Relaxed structures from a DFT study of F on O's site next to a vacancy of O in HfSiO4 (I41/amd)

They can include metastable forms and reference structures, such as a clean host or a free molecule. Learned potentials proposed many of the starting structures, and made any amorphous part.

A periodic cell (FHf30O118Si30, charge -1), relaxed in DD-r2SCAN (26.9% exact exchange):
179
Lattice="9.8282 3.2761 8.9057 3.2761 -9.8282 -8.9057 -3.2761 9.8282 -8.9057" pbc="T T T"
O 0.002 1.212 -15.918
Si 0.001 0.002 -14.854
O 1.207 -3.277 -14.424
O 1.206 0.006 -13.778
Hf 3.273 0.011 -13.359
Si 0.013 3.258 -13.364
O 3.269 -2.048 -12.936
O 3.284 2.072 -12.946
O 0.004 2.055 -12.292
O 0.046 4.458 -12.294
Si 3.266 -3.252 -11.866
Si 3.293 3.275 -11.871
O 2.06 0.002 -11.453
O 4.467 -0.002 -11.46
O -1.984 6.244 -11.413
O 2.058 -3.268 -10.799
O 4.471 -3.284 -10.8
O 2.085 3.262 -10.804
O 4.501 3.267 -10.807
Si 3.277 -6.562 -10.412
Si 3.267 -0.006 -10.385
Hf 0.008 3.269 -10.392
Hf 6.604 3.258 -10.403
O -0.002 1.205 -9.961
O 6.555 1.18 -9.977
O 6.465 -1.239 -9.946
O 0.084 5.317 -9.949
O 3.28 -7.774 -9.356
O 3.268 -5.358 -9.329
O 3.272 -1.215 -9.319
O 3.274 1.2 -9.317
O 3.283 5.346 -9.323
Hf 3.264 -3.285 -8.895
Si 6.53 -0.018 -8.9
Hf 3.292 3.272 -8.912
Si 0.016 6.537 -8.904
O 5.332 -3.306 -8.479
O 1.197 -3.238 -8.466
O 1.22 3.264 -8.488
O 5.356 3.267 -8.491
O 7.769 3.288 -8.498
O 5.344 -6.55 -7.843
O 1.209 -0.018 -7.831
O 5.328 0.01 -7.825
O 7.735 -0.019 -7.83
O -1.189 6.542 -7.834
O 1.22 6.577 -7.833
Hf 3.277 -6.566 -7.43
Si 6.547 -3.28 -7.423
Hf 3.263 -0.003 -7.413
Si 0.004 3.282 -7.433
Si 6.563 3.279 -7.425
Hf 3.283 6.556 -7.42
O 3.252 -4.489 -6.998
O 3.273 -2.073 -6.993
O 3.28 2.066 -7.005
O 9.829 2.068 -7.004
O 3.287 4.482 -7.01
O 6.562 -4.486 -6.353
O 6.539 -2.074 -6.352
O -0.007 2.089 -6.359
O 6.564 2.071 -6.356
O 0.011 4.502 -6.369
O 6.555 4.484 -6.354
O -0.014 8.633 -6.356
Hf 6.561 -6.55 -5.94
Si 3.26 -3.281 -5.927
Hf -0.003 0.018 -5.867
Hf 6.549 0.002 -5.936
Si 3.283 3.275 -5.943
Hf -0.009 6.577 -5.947
Hf 6.556 6.567 -5.942
O 4.494 -6.565 -5.529
O 2.058 0.01 -5.5
O 4.474 -0.004 -5.512
O 8.612 -0.004 -5.518
O 2.062 6.542 -5.526
O 4.476 6.547 -5.523
O 8.63 6.543 -5.521
O 2.055 -3.259 -4.852
O 4.48 -3.3 -4.873
O 8.62 -3.276 -4.871
O 2.072 3.285 -4.881
O 4.486 3.265 -4.871
O 8.623 3.279 -4.872
O 2.068 9.817 -4.874
Hf 6.55 -3.276 -4.451
Si 9.823 -0.001 -4.457
Hf 6.557 3.281 -4.454
Hf 0 3.355 -4.482
Si 3.266 6.537 -4.457
Si 3.269 -0.012 -4.442
F -0.001 1.357 -4.101
O 6.552 7.745 -4.079
O 6.562 -5.345 -4.033
O 6.551 -1.207 -4.033
O 6.546 1.208 -4.032
O 6.55 5.344 -4.035
O -0.007 5.382 -4.043
O 9.835 -5.348 -3.381
O 3.276 -1.233 -3.392
O 9.823 -1.204 -3.38
O 3.268 1.196 -3.377
O 9.823 1.206 -3.384
O 3.275 5.33 -3.39
O 3.232 7.736 -3.387
Hf 3.282 -3.315 -2.959
Hf 9.835 -3.275 -2.972
Si 6.54 0 -2.963
Hf 3.275 3.265 -2.971
Hf 9.823 3.271 -2.967
Si 6.552 6.564 -2.978
Hf 3.266 9.795 -2.959
O 5.362 -3.277 -2.555
O 11.899 -3.254 -2.575
O 1.206 3.297 -2.574
O 5.342 3.28 -2.552
O 7.756 3.28 -2.552
O 7.771 -3.273 -2.548
O 5.256 9.519 -2.508
O 1.2 -0.178 -1.94
O 5.332 -0.009 -1.899
O 7.751 0.005 -1.892
O 5.341 6.558 -1.911
O 7.763 6.557 -1.912
Si 6.55 9.922 -1.58
Si 6.563 -3.273 -1.482
Hf 3.228 -0.023 -1.498
Hf 9.817 0.008 -1.468
Si 6.548 3.294 -1.481
Hf 3.271 6.545 -1.485
O 9.852 -4.484 -1.077
O 3.271 -2.094 -1.075
O 9.83 -2.063 -1.058
O 3.258 2.06 -1.072
O 9.823 2.074 -1.068
O 3.277 4.476 -1.072
O 6.563 -2.065 -0.413
O 6.543 2.08 -0.417
O 6.551 4.503 -0.419
O 6.55 8.673 -0.421
O 6.548 11.016 -0.355
Si 9.835 -3.281 -0.003
Hf 6.544 0.011 0.005
Si 3.274 3.268 -0.005
Si 9.825 3.273 0.016
Hf 6.551 6.62 -0.023
O 2.063 0.012 0.406
O 4.48 -0.007 0.418
O 8.618 0.044 0.439
O 4.475 6.559 0.41
O 8.625 6.571 0.406
O 8.624 -3.29 1.06
O 11.042 -3.287 1.063
O 4.482 3.272 1.064
O 8.613 3.261 1.073
Hf 6.546 9.827 1.447
Si 3.27 0.009 1.476
Si 9.821 0.03 1.525
Hf 6.559 3.295 1.48
O 6.569 -1.199 1.909
O 6.546 1.218 1.908
O 6.552 5.351 1.897
O 6.544 7.763 1.893
O 9.823 -1.22 2.526
O 3.276 1.214 2.546
O 9.825 1.219 2.636
Si 6.563 0.011 2.977
Si 6.547 6.557 2.96
O 5.352 3.281 3.387
O 7.768 3.291 3.404
O 7.757 6.573 4.025
O 7.768 0.027 4.053
Si 6.557 3.272 4.462
Hf 9.825 0.016 4.565
O 6.55 2.05 5.513
Si 9.828 2.386 5.988
O 8.629 3.101 6.965
Hf 9.829 3.26 8.846

A periodic cell (FHf30O118Si30, charge +3), relaxed in r2SCAN:
179
Lattice="9.8719 3.2906 8.956 3.2906 -9.8719 -8.956 -3.2906 9.8719 -8.956" pbc="T T T"
Hf 0.007 0.003 -17.885
O -0.014 1.207 -16.015
O 1.223 -3.267 -14.509
O 1.204 0.009 -13.863
Si -0.013 3.305 -13.454
Hf 3.251 0.005 -13.438
O 3.293 -2.061 -13.009
O 3.329 2.071 -13.036
O -0.007 2.094 -12.379
O -0.005 4.518 -12.371
Si 3.341 3.284 -11.957
Si 3.291 -3.274 -11.931
O -2.102 6.607 -11.55
O 2.057 0.021 -11.531
O 4.476 0 -11.49
O 2.076 -3.28 -10.852
O 4.514 -3.274 -10.865
O 2.124 3.283 -10.875
O 4.588 3.305 -10.912
Si 3.289 -6.579 -10.45
Hf 0.012 3.31 -10.478
Si 3.245 0.007 -10.431
Hf 6.57 3.196 -10.318
O 0 1.248 -10.058
O 6.552 -1.261 -10.006
O 6.568 1.148 -9.974
O 0.004 5.378 -10.042
O 3.316 -7.802 -9.382
O 3.283 -5.366 -9.376
O 3.263 -1.208 -9.359
O 3.301 1.225 -9.366
O 3.305 5.361 -9.379
Hf 3.296 -3.291 -8.951
Si -0.007 0.039 -8.992
Hf 3.269 3.295 -8.954
Si 0.002 6.587 -8.954
Si 6.581 -0.07 -8.898
O 1.213 3.326 -8.554
O 1.208 -3.277 -8.521
O 5.371 -3.31 -8.53
O 5.364 3.258 -8.52
O 7.78 3.254 -8.517
O 5.358 -6.595 -7.881
O 7.802 -0.053 -7.852
O 1.218 0.049 -7.912
O -1.219 6.594 -7.887
O 1.219 6.587 -7.879
O 5.364 -0.047 -7.846
Hf 3.285 -6.583 -7.48
Si 6.591 -3.308 -7.459
Hf 3.314 -0.006 -7.462
Si -0.007 3.349 -7.488
Hf 3.294 6.563 -7.467
Si 6.571 3.249 -7.426
O 9.871 2.071 -7.058
O 3.291 4.495 -7.054
O 3.284 -4.509 -7.048
O 3.299 -2.077 -7.041
O 3.27 2.064 -7.041
O 6.596 -4.52 -6.384
O 6.605 -2.101 -6.37
O 6.571 2.037 -6.367
O -0.005 2.124 -6.418
O -0.017 4.532 -6.381
O 6.573 4.474 -6.379
O 0.004 8.666 -6.385
Hf 0.073 0.104 -6.11
Hf 6.554 -6.586 -5.987
Si 3.323 -3.296 -5.977
Si 3.29 3.283 -5.972
Si 9.857 3.286 -5.977
Hf 6.58 6.528 -6.014
Hf 0.007 6.603 -5.967
Hf 6.586 -0.029 -5.934
O 4.495 -6.578 -5.568
O 2.083 6.582 -5.554
O 4.517 6.561 -5.571
O 8.642 6.598 -5.578
O 2.054 -0.05 -5.536
O 4.497 -0.005 -5.547
O 8.665 0.012 -5.544
O 2.103 -3.295 -4.887
O 4.52 -3.298 -4.888
O 2.071 3.294 -4.901
O 4.499 3.278 -4.892
O 8.646 3.286 -4.901
O 8.694 -3.353 -4.843
O 2.089 9.841 -4.83
Hf 6.587 -3.309 -4.476
Si 3.289 -0.013 -4.473
Si 9.882 0.065 -4.484
Hf 0.017 3.333 -4.478
Hf 6.573 3.268 -4.461
Si 3.304 6.566 -4.49
O 6.611 -5.375 -4.075
O 0.028 1.201 -4.12
O 6.579 5.35 -4.077
O -0.011 5.38 -4.052
O 6.574 7.763 -4.078
O 6.602 -1.229 -4.05
O 6.587 1.199 -4.044
O 3.288 -1.228 -3.401
O 9.887 -1.151 -3.391
O 3.269 1.202 -3.403
O 9.876 1.25 -3.39
O 3.29 5.367 -3.4
O 3.345 7.81 -3.436
Hf 3.33 -3.29 -2.963
Hf 9.875 -3.101 -2.997
Si 6.594 -0.014 -2.973
Hf 3.289 3.277 -2.993
Hf 9.854 3.321 -3.003
Si 6.58 6.544 -2.987
Hf 3.195 9.774 -2.855
O 5.388 -3.291 -2.564
O 7.816 -3.277 -2.566
O 11.94 -3.297 -2.572
O 1.202 3.285 -2.584
O 5.358 3.282 -2.565
O 7.789 3.299 -2.568
O 5.337 9.793 -2.61
O 1.18 -0.059 -1.945
O 5.372 -0.013 -1.904
O 7.806 -0.008 -1.89
O 5.366 6.569 -1.913
O 7.798 6.582 -1.921
Si 6.601 -3.286 -1.485
Hf 3.298 -0.011 -1.503
Hf 9.88 0.052 -1.455
Si 6.575 3.293 -1.493
Hf 3.296 6.521 -1.482
Si 6.544 9.866 -1.507
O 9.855 -4.531 -1.228
O 3.289 -2.078 -1.083
O 9.87 -2.07 -1.077
O 3.273 2.054 -1.084
O 9.875 2.103 -1.082
O 3.27 4.48 -1.086
O 6.506 11.102 -0.457
O 6.594 -2.077 -0.396
O 6.588 2.08 -0.415
O 6.574 4.507 -0.414
O 6.58 8.662 -0.418
Si 9.866 -3.349 -0.064
Hf 6.578 0.005 -0.016
Si 3.275 3.267 -0.009
Hf 6.587 6.583 -0.006
O 2.07 -0.008 0.4
O 4.503 -0.03 0.408
O 4.512 6.562 0.416
O 8.655 6.613 0.397
O 8.649 0.068 0.457
O 8.664 -3.354 1.032
O 11.077 -3.36 1.023
O 4.495 3.29 1.054
O 8.662 3.325 1.051
Si 3.286 -0.004 1.48
Si 9.875 0.035 1.52
Hf 6.549 3.304 1.476
Hf 6.587 9.857 1.498
O 6.439 1.237 1.892
O 6.603 5.336 1.924
O 6.589 7.773 1.941
O 6.647 -1.21 1.967
O 9.836 -1.205 2.586
O 3.301 1.21 2.558
O 9.937 1.233 2.632
Si 6.466 0.035 2.95
Si 6.593 6.541 2.999
O 7.85 3.144 3.348
F 5.327 3.308 3.315
O 7.771 0.434 3.997
O 7.789 6.519 4.109
Hf 9.998 -0.133 4.482
Si 7.825 2.053 4.496
O 9.442 2.079 5.007
O 6.737 2.093 5.653
Si 9.819 3.409 6.015
O 8.581 3.479 7.042

A periodic cell (FHf30O118Si30, charge +1), relaxed in r2SCAN:
179
Lattice="9.8719 3.2906 8.956 3.2906 -9.8719 -8.956 -3.2906 9.8719 -8.956" pbc="T T T"
O 0.005 1.198 -15.996
Si 0.011 -0.024 -14.923
O 1.219 -3.302 -14.507
O 1.222 -0.011 -13.847
Hf 3.297 0.001 -13.429
Si 0.001 3.282 -13.417
O 3.29 -2.086 -13.015
O 3.295 2.075 -13.013
O 0 4.499 -12.35
O 0.003 2.066 -12.35
Si 3.29 -3.304 -11.948
Hf 0.013 -0.007 -11.936
Si 3.292 3.29 -11.935
O 2.083 0 -11.519
O 4.509 0 -11.519
O -2.076 6.593 -11.537
O 2.078 -3.309 -10.864
O 4.496 -3.321 -10.856
O 2.078 3.286 -10.859
O 4.506 3.293 -10.858
Si 3.296 0.005 -10.444
Hf -0.001 3.289 -10.447
Hf 6.579 3.292 -10.447
Si 3.136 -6.324 -10.252
O 6.574 -1.213 -10.029
O 0.003 1.211 -10.027
O 6.583 1.218 -10.031
O -0.003 5.368 -10.036
O 3.268 -7.696 -9.356
O 3.292 -1.222 -9.374
O 3.293 1.21 -9.356
O 3.284 5.365 -9.365
Hf 3.283 -3.263 -8.981
Si 0.002 -0.003 -8.953
Si 6.578 0.004 -8.954
Si -0.004 6.582 -8.96
Hf 3.286 3.291 -8.943
O 1.218 -3.307 -8.546
O 5.354 -3.317 -8.549
O 1.208 3.291 -8.54
O 5.361 3.295 -8.53
O 7.797 3.299 -8.539
O 5.344 -6.554 -7.89
O 1.216 -0.004 -7.874
O 5.363 0.003 -7.878
O 7.794 0.002 -7.88
O -1.217 6.584 -7.881
O 1.208 6.581 -7.878
Si 6.571 -3.296 -7.468
Si -0.011 3.292 -7.476
Si 6.582 3.294 -7.463
Hf 3.284 6.579 -7.459
Hf 3.288 -6.629 -7.401
Hf 3.29 0.004 -7.449
O 3.287 -4.527 -7.132
O 3.287 -2.094 -7.066
O 9.878 2.07 -7.055
O 3.259 2.078 -7.018
O 3.258 4.503 -7.02
O 6.583 -4.509 -6.39
O 6.567 -2.079 -6.395
O -0.014 2.082 -6.391
O 6.584 2.079 -6.386
O -0.016 4.502 -6.391
O 6.591 4.508 -6.385
O -0.002 8.663 -6.388
Hf 6.59 -6.578 -5.962
Si 3.286 -3.325 -6.006
Hf 0.001 -0.005 -5.973
Hf 6.582 -0.003 -5.972
Hf -0.001 6.592 -5.98
Hf 6.569 6.587 -5.962
Si 3.256 3.291 -5.938
O 2.074 -0.002 -5.55
O 4.502 0 -5.553
O 8.658 0 -5.555
O 2.07 6.583 -5.551
O 4.503 -6.588 -5.543
O 4.499 6.578 -5.548
O 8.658 6.573 -5.541
O 2.075 -3.326 -4.924
O 4.497 -3.328 -4.923
O 8.644 -3.289 -4.89
O 4.5 3.292 -4.884
O 8.667 3.28 -4.895
O 2.077 9.872 -4.893
O 2.06 3.29 -4.818
Hf 6.572 -3.293 -4.481
Si 3.289 0.001 -4.475
Si 9.872 -0.005 -4.479
Hf -0.064 3.295 -4.532
Hf 6.606 3.289 -4.492
Si 3.284 6.579 -4.475
O 6.582 -5.37 -4.06
O 6.574 -1.216 -4.065
O 6.579 1.216 -4.062
O 0.027 5.343 -4.054
O 6.579 5.364 -4.06
O 6.577 7.798 -4.064
O 0.024 1.256 -4.046
O 9.876 -5.36 -3.4
O 3.286 -1.217 -3.405
O 9.869 -1.22 -3.401
O 3.288 1.221 -3.399
O 9.877 1.208 -3.399
O 3.286 5.359 -3.398
O 3.282 7.791 -3.395
Hf 3.289 -3.297 -2.996
Hf 9.867 -3.29 -2.976
Si 0.001 0.029 -2.984
Si 6.576 -0.002 -2.988
Hf 3.396 3.291 -2.975
Si 6.582 6.583 -2.987
Hf 3.294 9.876 -2.985
O 5.364 -3.293 -2.575
O 7.796 -3.294 -2.563
O 11.991 -3.246 -2.577
O 5.396 3.29 -2.572
O 7.812 3.288 -2.571
O 5.368 9.879 -2.572
F 1.214 3.344 -2.427
O 1.212 0.033 -1.903
O 5.362 0.004 -1.911
O 7.791 -0.005 -1.911
O 5.365 6.581 -1.911
O 7.794 6.583 -1.911
Si 6.576 -3.295 -1.491
Hf 3.291 -0.006 -1.489
Hf 9.858 0 -1.496
Si 6.612 3.29 -1.485
Hf 3.297 6.59 -1.492
Si 6.584 9.886 -1.498
O 9.883 -4.501 -1.072
O 3.287 -2.075 -1.079
O 9.88 -2.079 -1.073
O 3.283 2.088 -1.09
O 9.88 2.071 -1.072
O 3.294 4.499 -1.089
O 6.575 -2.079 -0.416
O 6.587 2.074 -0.417
O 6.585 4.507 -0.418
O 6.583 8.669 -0.423
O 6.583 11.105 -0.425
Si 9.869 -3.291 0.009
Hf -0.003 0.022 -0.014
Hf 6.578 -0.004 0.001
Si 3.28 3.293 0.003
Hf 6.575 6.588 -0.006
O 2.071 0.018 0.416
O 4.5 0.006 0.415
O 8.658 0 0.413
O 4.494 6.582 0.409
O 8.647 6.582 0.411
O 8.656 -3.298 1.083
O 11.094 -3.268 1.08
O 4.495 3.284 1.076
O 8.658 3.288 1.078
Si 3.286 0.008 1.493
Si 9.872 -0.004 1.49
Hf 6.58 3.289 1.494
Hf 6.579 9.873 1.486
O 6.579 -1.216 1.909
O 6.581 1.215 1.91
O 6.564 5.366 1.904
O 6.567 7.796 1.903
O 9.864 -1.215 2.567
O 3.283 1.221 2.57
O 9.876 1.214 2.566
Si 6.581 -0.001 2.985
Si 6.551 6.581 2.975
O 5.37 3.291 3.403
O 7.801 3.303 3.405
O 7.774 6.579 4.049
O 7.796 0.001 4.062
Hf 9.871 0.007 4.476
Si 6.585 3.296 4.48
O 9.871 2.102 4.895
O 6.585 2.082 5.557
O 8.659 3.318 7.05

A periodic cell (FHf30O118Si30, charge -1), relaxed in r2SCAN:
179
Lattice="9.8719 3.2906 8.956 3.2906 -9.8719 -8.956 -3.2906 9.8719 -8.956" pbc="T T T"
O 0.001 1.221 -16.006
Si 0 0.004 -14.932
O 1.215 -3.293 -14.506
O 1.214 0.01 -13.849
Hf 3.288 0.01 -13.433
Si 0.014 3.272 -13.44
O 3.284 -2.058 -13.011
O 3.299 2.079 -13.021
O 0.004 2.063 -12.359
O 0.049 4.48 -12.362
Si 3.281 -3.27 -11.934
Si 3.308 3.289 -11.938
O 2.066 0.002 -11.518
O 4.489 -0.002 -11.527
O -1.99 6.281 -11.493
O 2.065 -3.284 -10.859
O 4.493 -3.301 -10.859
O 2.092 3.276 -10.863
O 4.523 3.28 -10.865
Si 3.291 -6.593 -10.47
Hf 0.008 3.284 -10.452
Hf 6.634 3.272 -10.46
Si 3.283 -0.007 -10.444
O 6.496 -1.246 -10.006
O -0.003 1.213 -10.019
O 6.586 1.187 -10.035
O 0.081 5.338 -10.009
O 3.294 -7.81 -9.403
O 3.282 -5.379 -9.382
O 3.287 -1.224 -9.37
O 3.288 1.206 -9.367
O 3.299 5.367 -9.373
Si 6.56 -0.019 -8.951
Hf 3.307 3.286 -8.962
Si 0.015 6.565 -8.955
Hf 3.28 -3.301 -8.948
O 1.205 -3.255 -8.515
O 5.355 -3.321 -8.53
O 1.227 3.278 -8.538
O 5.376 3.28 -8.539
O 7.805 3.303 -8.543
O 5.366 -6.58 -7.885
O 1.216 -0.019 -7.873
O 5.349 0.009 -7.869
O 7.77 -0.02 -7.87
O -1.195 6.569 -7.874
O 1.228 6.604 -7.877
Hf 3.292 -6.594 -7.472
Si 6.578 -3.295 -7.466
Hf 3.279 -0.004 -7.456
Si 0.003 3.297 -7.476
Si 6.59 3.292 -7.465
Hf 3.296 6.585 -7.463
O 3.302 4.503 -7.051
O 3.271 -4.512 -7.043
O 3.291 -2.08 -7.037
O 3.292 2.072 -7.046
O 9.872 2.077 -7.035
O 6.593 -4.508 -6.388
O 6.567 -2.082 -6.386
O -0.008 2.095 -6.394
O 6.592 2.077 -6.387
O 0.011 4.522 -6.401
O 6.582 4.505 -6.387
O -0.014 8.668 -6.389
Hf 6.591 -6.579 -5.973
Si 3.279 -3.297 -5.964
Hf 6.579 0 -5.969
Si 3.296 3.289 -5.976
Hf -0.01 6.604 -5.98
Hf 6.585 6.591 -5.976
Hf -0.003 0.019 -5.908
O 4.516 -6.595 -5.562
O 2.069 6.57 -5.561
O 4.499 6.577 -5.556
O 8.666 6.573 -5.554
O 2.061 0.006 -5.53
O 4.495 -0.004 -5.545
O 8.647 -0.005 -5.549
O 2.063 -3.277 -4.886
O 4.503 -3.314 -4.9
O 8.657 -3.288 -4.898
O 2.078 3.297 -4.906
O 4.507 3.279 -4.896
O 8.658 3.297 -4.893
O 2.074 9.862 -4.901
Hf 6.58 -3.291 -4.476
Si 3.282 -0.012 -4.466
Si 9.866 -0.001 -4.482
Hf 6.585 3.293 -4.477
Hf 0 3.362 -4.507
Si 3.28 6.565 -4.483
O 6.592 -5.367 -4.058
O 6.579 -1.216 -4.057
O 6.574 1.215 -4.056
F 0 1.347 -4.125
O -0.007 5.398 -4.066
O 6.579 5.364 -4.059
O 6.581 7.777 -4.107
O 9.879 -5.369 -3.399
O 3.29 -1.24 -3.409
O 9.866 -1.212 -3.397
O 3.282 1.204 -3.395
O 9.866 1.214 -3.402
O 3.29 5.351 -3.408
O 3.244 7.772 -3.405
Hf 3.295 -3.329 -2.978
Hf 9.878 -3.29 -2.99
Si 6.569 -0.001 -2.979
Hf 3.289 3.278 -2.987
Hf 9.867 3.286 -2.982
Si 6.581 6.592 -2.995
Hf 3.283 9.838 -2.979
O 5.384 -3.292 -2.572
O 7.808 -3.288 -2.565
O 11.95 -3.275 -2.592
O 1.213 3.306 -2.591
O 5.363 3.295 -2.568
O 7.792 3.295 -2.567
O 5.277 9.57 -2.538
O 1.208 -0.173 -1.942
O 5.354 -0.01 -1.906
O 7.787 0.005 -1.901
O 5.362 6.591 -1.923
O 7.8 6.59 -1.924
Si 6.579 10.005 -1.604
Si 6.592 -3.288 -1.491
Hf 3.241 -0.023 -1.505
Hf 9.861 0.008 -1.478
Si 6.577 3.312 -1.488
Hf 3.285 6.575 -1.495
O 9.896 -4.506 -1.084
O 3.283 -2.102 -1.082
O 9.874 -2.069 -1.066
O 3.273 2.068 -1.08
O 9.867 2.081 -1.076
O 3.291 4.498 -1.08
O 6.593 -2.072 -0.414
O 6.572 2.09 -0.418
O 6.58 4.53 -0.419
O 6.579 8.724 -0.435
O 6.577 11.073 -0.332
Si 9.879 -3.295 -0.003
Hf 6.572 0.012 0.003
Si 3.289 3.283 -0.005
Si 9.869 3.287 0.015
Hf 6.581 6.665 -0.029
O 2.07 0.014 0.411
O 4.501 -0.008 0.419
O 8.654 0.042 0.439
O 4.498 6.59 0.409
O 8.661 6.602 0.405
O 8.661 -3.302 1.07
O 11.093 -3.299 1.073
O 4.504 3.288 1.072
O 8.65 3.274 1.082
Si 3.285 0.008 1.487
Si 9.865 0.031 1.531
Hf 6.587 3.313 1.487
Hf 6.575 9.872 1.455
O 6.595 -1.207 1.915
O 6.574 1.227 1.914
O 6.583 5.373 1.907
O 6.573 7.8 1.897
O 9.867 -1.221 2.551
O 3.292 1.221 2.564
O 9.869 1.227 2.653
Si 6.588 0.011 2.989
Si 6.576 6.587 2.975
O 5.376 3.296 3.404
O 7.809 3.303 3.425
O 7.794 6.603 4.049
O 7.804 0.023 4.069
Si 6.588 3.286 4.487
Hf 9.869 0.001 4.566
O 6.58 2.058 5.547
Si 9.871 2.377 6.05
O 8.664 3.121 7.013
Hf 9.872 3.277 8.911
